Relaxed structures: C2/c Bi2Se3O10(100) on Fd-3m Si(100)

1 cell of Bi2Se3O10(100) on 4 of Si(100), with [001] along [011]; the film is strained by +3.6% and −4.3% in the plane and +1.3% along its normal. The learned potential PET-MAD placed the film on the substrate, for up to three pairs of terminations. DFT then relaxed up to 6 Å on each side of the interface, with the rest of the substrate held and the rest of the film rigid, and the same atoms of each slab alone.

The interface (12 Bi, 8 H, 60 O, 18 Se and 68 Si atoms), relaxed in r2SCAN+rVV10:
166
Lattice="7.6806 0 0 0 7.6806 0 0 0 61.44" pbc="T T F"
H 1.923 1.66 6.939
H 5.763 1.66 6.939
H 1.923 5.5 6.939
H 5.763 5.5 6.939
H 1.915 3.691 8.089
H 5.755 3.691 8.089
H 1.915 7.531 8.089
H 5.755 7.531 8.089
Si 1.92 2.223 8.313
Si 5.76 2.223 8.313
Si 1.92 6.063 8.313
Si 5.76 6.063 8.313
Si 3.839 1.895 9.604
Si 7.679 1.895 9.604
Si 3.839 5.736 9.604
Si 7.679 5.736 9.604
Si 0 3.818 10.961
Si 3.841 3.818 10.961
Si 0 7.658 10.961
Si 3.841 7.658 10.961
Si 1.92 0.002 12.317
Si 5.76 0.002 12.317
Si 1.92 3.842 12.317
Si 5.76 3.842 12.317
Si 1.92 1.92 13.671
Si 5.76 1.92 13.671
Si 1.92 5.76 13.671
Si 5.76 5.76 13.671
Si 0 1.92 15.029
Si 3.84 1.92 15.029
Si 0 5.76 15.029
Si 3.84 5.76 15.029
Si 0 0 16.387
Si 3.84 0 16.387
Si 0 3.84 16.387
Si 3.84 3.84 16.387
Si 1.92 0 17.744
Si 5.76 0 17.744
Si 1.92 3.84 17.744
Si 5.76 3.84 17.744
Si 1.92 1.92 19.102
Si 5.76 1.92 19.102
Si 1.92 5.76 19.102
Si 5.76 5.76 19.102
Si 0 1.92 20.46
Si 3.84 1.92 20.46
Si 0 5.76 20.46
Si 3.84 5.76 20.46
Si 0 0 21.818
Si 3.84 0 21.818
Si 0 3.84 21.818
Si 3.84 3.84 21.818
Si 1.92 0 23.175
Si 5.76 0 23.175
Si 1.92 3.84 23.175
Si 5.76 3.84 23.175
Si 1.92 1.92 24.533
Si 5.76 1.92 24.533
Si 1.92 5.76 24.533
Si 5.76 5.76 24.533
Si 0.004 5.712 25.834
Si 0.013 1.961 25.851
Si 3.826 1.94 25.954
Si 3.829 5.729 25.97
Si 0.132 7.667 27.062
Si 3.797 0.003 27.311
Si 0.009 3.848 27.26
Si 3.786 3.82 27.438
Si 5.909 0.01 28.367
Si 1.831 0.013 28.682
Si 5.809 3.801 28.724
Si 1.794 3.789 28.801
Si 6.489 5.849 29.707
Si 6.591 1.794 29.774
Si 1.221 5.793 30.002
Si 1.315 1.84 30.124
Se 4.584 7.668 31.131
O 5.719 6.301 31.207
O 5.716 1.35 31.25
O 1.566 5.929 31.585
O 4.167 0.02 32.735
O 3.689 4.699 32.913
Se 1.373 3.094 32.962
Se 5.301 4.202 32.974
O 7.421 2.672 33.082
Bi 2.301 6.297 33.619
O 2.099 1.892 33.938
O 6.048 5.37 33.937
Bi 6.185 1.007 34.073
O 5.073 2.893 34.189
O 1.331 4.383 34.292
O 4.315 0.726 35.468
O 3.519 5.866 35.611
O 0.542 6.88 35.565
Bi 3.133 2.633 35.809
O 7.244 1.672 35.879
Bi 7.079 4.908 35.91
O 5.856 6.691 36.513
Se 4.19 7.028 36.607
Se 0.362 0.452 36.799
O 1.942 1.035 36.819
O 1.599 3.964 37.132
O 5.196 3.99 37.197
O 4.145 1.869 38.231
O 7.52 5.414 38.314
Se 5.286 3.013 38.535
Se 1.335 4.767 38.555
O 6.779 2.36 38.771
O 2.472 5.912 38.864
O 1.429 3.783 39.888
O 5.024 3.821 39.957
O 4.637 6.648 40.305
Se 6.222 7.205 40.316
Se 2.417 0.625 40.385
O 0.758 0.968 40.372
Bi 7.277 2.71 41.188
Bi 3.37 5.048 41.233
O 6.996 6.034 41.293
O 3.033 1.871 41.369
O 6.042 0.821 41.511
O 2.326 7.033 41.639
O 1.379 4.581 42.809
O 5.356 3.114 42.935
O 0.675 2.064 43.082
O 4.398 5.577 43.151
Bi 0.338 6.568 43.211
Bi 4.117 1.227 43.257
O 2.95 2.966 44.081
Se 1.291 3.31 44.064
Se 5.169 4.409 44.132
O 6.751 4.975 44.151
O 6.373 0.124 44.492
O 2.289 0.15 44.557
O 1.237 5.71 45.591
O 4.613 1.573 45.674
Se 6.108 0.927 45.915
Se 2.378 6.853 45.895
O 3.872 6.2 46.131
O 7.246 2.072 46.224
O 6.202 7.623 47.248
O 2.116 7.662 47.317
O 1.768 2.91 47.633
Se 3.371 3.473 47.729
Se 7.202 4.496 47.802
O 5.587 4.947 47.863
Bi 0.562 1.306 48.575
Bi 4.357 6.734 48.559
O 4.126 2.304 48.693
O 0.268 5.686 48.79
O 3.144 4.789 48.897
O 7.103 3.211 49.006
O 5.975 0.884 50.066
O 1.636 2.075 50.364
O 2.613 7.295 50.37
O 5.392 6.092 50.47
Bi 5.27 2.901 50.64
Bi 1.321 5.303 50.632
O 0.129 7.122 51.092
Se 6.136 7.346 51.339
Se 2.291 0.966 51.49
O 3.842 1.573 51.722
O 7.198 4.564 51.84
O 6.62 2.127 52.382
O 1.432 3.095 53.014
Se 7.509 3.397 53.062
O 6.894 3.885 54.456

The strained slab of C2/c Bi2Se3O10(100) alone (12 Bi, 60 O and 18 Se atoms), relaxed in r2SCAN+rVV10:
90
Lattice="7.6806 0 0 0 7.6806 0 0 0 38.4" pbc="T T F"
O 4.275 0.339 6.955
Se 3.752 0.49 8.45
O 2.139 0.63 8.699
O 4.563 1.727 9.29
O 4.197 6.851 9.438
O 7.446 2.384 9.71
Se 1.325 2.984 9.951
Se 5.187 4.226 10.146
O 3.507 4.411 10.425
Bi 6.102 1.008 10.845
Bi 2.399 6.288 10.813
O 0.973 4.416 10.942
O 5.878 5.503 11.024
O 1.889 1.941 11.18
O 5.4 3.028 11.425
O 4.209 0.626 12.381
O 0.502 6.829 12.535
O 3.381 5.858 12.722
O 7.16 1.595 12.821
Bi 3.125 2.574 12.892
Bi 6.987 4.876 12.879
O 5.753 6.618 13.637
Se 0.287 0.428 13.746
Se 4.135 7.071 13.658
O 1.889 1 13.839
O 1.583 3.914 14.132
O 5.18 3.94 14.197
O 4.129 1.82 15.232
O 7.504 5.364 15.314
Se 5.269 2.963 15.535
Se 1.319 4.717 15.555
O 6.763 2.31 15.771
O 2.456 5.862 15.864
O 1.413 3.733 16.888
O 5.007 3.771 16.957
O 4.621 6.598 17.305
Se 6.206 7.155 17.317
Se 2.401 0.576 17.386
O 0.742 0.918 17.372
Bi 7.261 2.66 18.188
Bi 3.354 4.998 18.233
O 6.98 5.984 18.294
O 3.017 1.821 18.37
O 6.026 0.771 18.511
O 2.31 6.984 18.64
O 1.363 4.532 19.81
O 5.339 3.064 19.936
O 0.659 2.014 20.082
O 4.382 5.527 20.152
Bi 0.322 6.518 20.211
Bi 4.101 1.177 20.257
O 2.933 2.916 21.082
Se 1.275 3.26 21.065
Se 5.153 4.359 21.132
O 6.734 4.926 21.152
O 6.357 0.074 21.492
O 2.273 0.1 21.558
O 1.221 5.66 22.592
O 4.597 1.524 22.674
Se 6.092 0.877 22.916
Se 2.362 6.803 22.895
O 3.856 6.15 23.131
O 7.229 2.022 23.224
O 6.186 7.573 24.248
O 2.1 7.612 24.318
O 1.751 2.861 24.634
Se 3.355 3.423 24.73
Se 7.186 4.446 24.802
O 5.571 4.897 24.864
Bi 0.546 1.256 25.576
Bi 4.341 6.684 25.559
O 4.11 2.254 25.693
O 0.252 5.636 25.791
O 3.128 4.739 25.898
O 7.087 3.161 26.007
O 5.959 0.834 27.067
O 1.62 2.025 27.364
O 2.596 7.245 27.371
O 5.376 6.042 27.47
Bi 5.254 2.851 27.64
Bi 1.305 5.254 27.632
O 0.113 7.072 28.093
Se 6.119 7.296 28.34
Se 2.274 0.916 28.49
O 3.826 1.523 28.723
O 7.182 4.514 28.84
O 6.603 2.077 29.382
O 1.416 3.045 30.015
Se 7.493 3.348 30.062
O 6.878 3.836 31.457
